Relaxed structures: I41md NbAs(103) on Ama2 Sr2GeSe4(010)

6 cells of NbAs(103) on 2 of Sr2GeSe4(010), with [010] along [100]; the film is strained by −0.6% and −4.9% in the plane and +1.9% along its normal. The learned potential PET-MAD placed the film on the substrate, for up to three pairs of terminations. DFT then relaxed up to 6 Å on each side of the interface, with the rest of the substrate held and the rest of the film rigid, and the same atoms of each slab alone.

The interface (60 As, 16 Ge, 60 Nb, 64 Se and 32 Sr atoms), relaxed in r2SCAN+rVV10:
232
Lattice="0 10.2944 0 -14.8778 0 0 0 0 48" pbc="T T F"
Sr -14.592 0.104 7.216
Sr -7.153 0.104 7.216
Se -8.897 2.559 7.332
Se -1.458 2.559 7.332
Se -13.689 7.544 7.29
Se -6.25 7.544 7.29
Sr -10.975 7.481 8.732
Sr -3.536 7.481 8.732
Se -11.953 4.494 8.83
Se -4.514 4.494 8.83
Se -12.17 0.74 8.878
Se -4.731 0.74 8.878
Ge -10.608 2.562 8.927
Ge -3.169 2.562 8.927
Ge -14.692 7.567 9.448
Ge -7.253 7.567 9.448
Se -8.676 9.454 9.55
Se -1.237 9.454 9.55
Se -8.608 5.707 9.699
Se -1.169 5.707 9.699
Sr -14.416 3.074 9.863
Sr -6.977 3.074 9.863
Se -9.644 2.413 11.095
Se -2.205 2.413 11.095
Se -12.961 7.646 11.096
Se -5.523 7.646 11.096
Sr -10.988 5.057 11.904
Sr -3.549 5.057 11.904
Sr -11.231 10.262 11.863
Sr -3.792 10.262 11.863
Se -12.899 2.574 12.599
Se -5.46 2.574 12.599
Se -9.759 7.721 12.662
Se -2.32 7.721 12.662
Sr -14.471 7.721 13.879
Sr -7.032 7.721 13.879
Se -8.503 0.625 14.163
Se -1.064 0.625 14.163
Ge -14.603 2.574 14.247
Ge -7.164 2.574 14.247
Se -8.503 4.522 14.163
Se -1.064 4.522 14.163
Se -12.223 5.773 14.842
Se -4.784 5.773 14.842
Ge -10.883 7.721 14.759
Ge -3.445 7.721 14.759
Se -12.223 9.669 14.842
Se -4.784 9.669 14.842
Sr -10.752 2.574 15.127
Sr -3.313 2.574 15.127
Se -13.479 2.574 16.344
Se -6.04 2.574 16.344
Se -9.179 7.721 16.406
Se -1.74 7.721 16.406
Sr -14.876 0 17.143
Sr -7.437 0 17.143
Sr -14.876 5.147 17.143
Sr -7.437 5.147 17.143
Se -9.179 2.574 17.879
Se -1.74 2.574 17.879
Se -13.479 7.721 17.941
Se -6.04 7.721 17.941
Sr -10.752 7.721 19.158
Sr -3.313 7.721 19.158
Se -12.223 0.625 19.443
Se -4.784 0.625 19.443
Se -12.223 4.522 19.443
Se -4.784 4.522 19.443
Ge -10.883 2.574 19.526
Ge -3.445 2.574 19.526
Ge -14.603 7.721 20.038
Ge -7.164 7.721 20.038
Se -8.503 5.773 20.122
Se -1.064 5.773 20.122
Se -8.503 9.669 20.122
Se -1.064 9.669 20.122
Sr -14.471 2.574 20.406
Sr -7.032 2.574 20.406
Se -9.759 2.574 21.624
Se -2.32 2.574 21.624
Se -12.899 7.721 21.686
Se -5.46 7.721 21.686
Sr -11.176 5.116 22.399
Sr -3.722 5.115 22.444
Sr -11.048 10.249 22.389
Sr -3.591 10.238 22.418
Se -12.953 2.51 23.104
Se -5.472 2.521 23.159
Se -9.659 7.615 23.25
Se -2.22 7.597 23.419
Sr -6.96 8.221 24.406
Se -1.263 0.475 24.486
Se -8.646 0.567 24.474
Sr -14.377 8.141 24.479
Ge -14.773 2.349 24.647
Se -8.676 4.403 24.633
Ge -7.301 2.466 24.693
Se -1.274 4.289 24.712
Se -12.224 5.861 25.307
Se -4.768 5.895 25.346
Ge -10.734 7.731 25.352
Ge -3.3 7.741 25.533
Se -12.018 9.681 25.51
Sr -10.889 2.41 25.65
Se -4.608 9.682 25.602
Sr -3.522 2.357 25.814
Se -13.71 2.067 26.708
Se -6.381 2.359 26.84
Se -8.973 7.76 27.029
Sr -14.461 4.892 27.13
Sr -7.082 5.287 27.089
Se -1.553 7.617 27.388
As -3.914 4.314 28.932
As -3.856 0.856 28.951
As -11.342 2.604 28.993
As -11.441 5.967 28.964
As -4.182 7.731 29.028
As -11.393 9.526 28.987
Nb -9.674 7.731 29.619
As -7.166 0.897 29.692
As -14.603 2.647 29.689
Nb -2.268 6.12 29.718
As -7.088 7.724 29.731
Nb -2.212 9.315 29.674
As -14.539 9.496 29.702
As -7.198 4.19 29.82
As -14.56 6.056 29.836
Nb -9.672 0.901 29.902
Nb -2.237 2.61 29.879
Nb -9.73 4.308 29.942
Nb -5.294 2.564 30.447
Nb -12.776 0.921 30.468
Nb -12.765 4.287 30.515
Nb -5.345 5.948 30.502
Nb -12.724 7.769 30.453
Nb -5.337 9.515 30.474
As -1.824 0.84 31.658
As -1.833 4.346 31.687
As -9.284 6.072 31.699
As -1.862 7.748 31.689
As -9.275 9.423 31.677
As -9.259 2.586 31.777
Nb -7.482 7.743 32.347
Nb -0.047 9.447 32.343
Nb -7.478 0.855 32.367
As -4.944 0.89 32.408
As -12.394 2.587 32.423
Nb -0.059 2.597 32.361
Nb -7.49 4.326 32.395
As -4.947 4.276 32.413
As -12.395 6.046 32.407
Nb -0.058 6.045 32.38
As -4.955 7.744 32.396
As -12.394 9.466 32.393
Nb -10.6 0.862 33.104
Nb -3.138 2.586 33.088
Nb -10.605 4.326 33.107
Nb -3.174 6.025 33.107
Nb -10.608 7.754 33.124
Nb -3.166 9.461 33.102
As -14.519 0.878 34.307
As -7.08 2.594 34.307
As -14.519 4.31 34.307
As -7.08 6.026 34.307
As -14.519 7.741 34.307
As -7.08 9.457 34.307
Nb -5.291 0.879 35.013
As -2.748 0.881 35.046
Nb -12.73 2.595 35.013
As -10.187 2.597 35.046
Nb -5.291 4.311 35.013
As -2.748 4.312 35.046
Nb -12.73 6.027 35.013
As -10.187 6.028 35.046
Nb -5.291 7.742 35.013
As -2.748 7.744 35.046
Nb -12.73 9.458 35.013
As -10.187 9.46 35.046
Nb -8.4 0.88 35.733
Nb -0.961 2.596 35.733
Nb -8.4 4.312 35.733
Nb -0.961 6.027 35.733
Nb -8.4 7.743 35.733
Nb -0.961 9.459 35.733
As -12.361 0.876 36.981
As -4.922 2.592 36.981
As -12.361 4.308 36.981
As -4.922 6.024 36.981
As -12.361 7.739 36.981
As -4.922 9.455 36.981
Nb -3.077 0.878 37.606
Nb -10.516 2.594 37.606
Nb -3.077 4.309 37.606
Nb -10.516 6.025 37.606
Nb -3.077 7.741 37.606
Nb -10.516 9.457 37.606
As -0.487 0.877 37.655
As -7.926 2.593 37.655
As -0.487 4.308 37.655
As -7.926 6.024 37.655
As -0.487 7.74 37.655
As -7.926 9.456 37.655
Nb -6.128 0.877 38.617
Nb -13.567 2.593 38.617
Nb -6.128 4.308 38.617
Nb -13.567 6.024 38.617
Nb -6.128 7.74 38.617
Nb -13.567 9.456 38.617
As -10.06 0.877 39.51
As -2.621 2.592 39.51
As -10.06 4.308 39.51
As -2.621 6.024 39.51
As -10.06 7.739 39.51
As -2.621 9.455 39.51
Nb -0.897 0.877 40.111
Nb -8.336 2.592 40.111
Nb -0.897 4.308 40.111
Nb -8.336 6.024 40.111
Nb -0.897 7.74 40.111
Nb -8.336 9.455 40.111
Nb -4.119 0.878 40.567
Nb -11.558 2.594 40.567
Nb -4.119 4.31 40.567
Nb -11.558 6.026 40.567
Nb -4.119 7.741 40.567
Nb -11.558 9.457 40.567
As -13.429 0.878 40.842
As -5.99 2.594 40.842
As -13.429 4.309 40.842
As -5.99 6.025 40.842
As -13.429 7.741 40.842
As -5.99 9.457 40.842

The strained slab of I41md NbAs(103) alone (60 As and 60 Nb atoms), relaxed in r2SCAN+rVV10:
120
Lattice="0 10.2944 0 -14.8778 0 0 0 0 25.6" pbc="T T F"
As -3.852 0.889 6.834
As -11.291 2.605 6.834
As -3.852 4.321 6.834
As -11.291 6.037 6.834
As -3.852 7.752 6.834
As -11.291 9.468 6.834
As -7.112 0.889 7.551
As -14.55 2.605 7.551
As -7.112 4.321 7.551
As -14.55 6.037 7.551
As -7.112 7.752 7.551
As -14.551 9.468 7.551
Nb -9.642 0.889 7.777
Nb -2.203 2.605 7.776
Nb -9.642 4.321 7.777
Nb -2.203 6.037 7.776
Nb -9.642 7.752 7.777
Nb -2.203 9.468 7.776
Nb -12.719 0.889 8.309
Nb -5.28 2.605 8.309
Nb -12.719 4.321 8.309
Nb -5.28 6.037 8.309
Nb -12.719 7.752 8.309
Nb -5.28 9.468 8.309
As -1.762 0.889 9.626
As -9.201 2.605 9.626
As -1.762 4.321 9.626
As -9.201 6.037 9.626
As -1.762 7.752 9.626
As -9.201 9.468 9.626
Nb -7.417 0.889 10.226
As -4.893 0.889 10.25
Nb -14.856 2.605 10.226
As -12.332 2.605 10.25
Nb -7.417 4.32 10.226
As -4.893 4.321 10.25
Nb -14.856 6.036 10.226
As -12.332 6.037 10.25
Nb -7.417 7.752 10.226
As -4.893 7.752 10.25
Nb -14.856 9.468 10.226
As -12.332 9.468 10.25
Nb -10.553 0.89 10.979
Nb -3.114 2.605 10.979
Nb -10.553 4.321 10.979
Nb -3.114 6.037 10.979
Nb -10.553 7.753 10.979
Nb -3.114 9.468 10.979
As -14.456 0.888 12.17
As -7.018 2.604 12.17
As -14.456 4.319 12.17
As -7.018 6.035 12.17
As -14.456 7.751 12.17
As -7.018 9.467 12.17
Nb -5.229 0.889 12.876
As -2.686 0.891 12.909
Nb -12.668 2.605 12.876
As -10.124 2.606 12.909
Nb -5.229 4.321 12.876
As -2.686 4.322 12.909
Nb -12.668 6.036 12.876
As -10.124 6.038 12.909
Nb -5.229 7.752 12.876
As -2.686 7.754 12.909
Nb -12.668 9.468 12.876
As -10.124 9.469 12.909
Nb -8.338 0.89 13.596
Nb -0.899 2.606 13.596
Nb -8.338 4.321 13.596
Nb -0.899 6.037 13.596
Nb -8.338 7.753 13.596
Nb -0.899 9.468 13.596
As -12.299 0.886 14.845
As -4.86 2.602 14.845
As -12.299 4.318 14.845
As -4.86 6.033 14.845
As -12.299 7.749 14.845
As -4.86 9.465 14.845
Nb -3.015 0.887 15.47
As -0.425 0.886 15.518
Nb -10.454 2.603 15.47
As -7.864 2.602 15.518
Nb -3.015 4.319 15.47
As -0.425 4.318 15.518
Nb -10.454 6.035 15.47
As -7.864 6.034 15.518
As -0.425 7.75 15.518
Nb -3.015 7.75 15.47
Nb -10.454 9.466 15.47
As -7.864 9.465 15.518
Nb -6.066 0.887 16.48
Nb -13.505 2.602 16.48
Nb -6.066 4.318 16.48
Nb -13.505 6.034 16.48
Nb -6.066 7.75 16.48
Nb -13.505 9.465 16.48
As -9.998 0.886 17.374
As -2.559 2.602 17.374
As -9.998 4.318 17.374
As -2.559 6.033 17.374
As -9.998 7.749 17.374
As -2.559 9.465 17.374
Nb -0.835 0.886 17.974
Nb -8.274 2.602 17.974
Nb -0.835 4.318 17.974
Nb -8.274 6.034 17.974
Nb -0.835 7.749 17.974
Nb -8.274 9.465 17.974
Nb -4.057 0.888 18.43
Nb -11.496 2.604 18.43
Nb -4.057 4.319 18.43
Nb -11.496 6.035 18.43
Nb -4.057 7.751 18.43
Nb -11.496 9.467 18.43
As -13.367 0.887 18.705
As -5.928 2.603 18.705
As -13.367 4.319 18.705
As -5.928 6.035 18.705
As -13.367 7.75 18.705
As -5.928 9.466 18.705
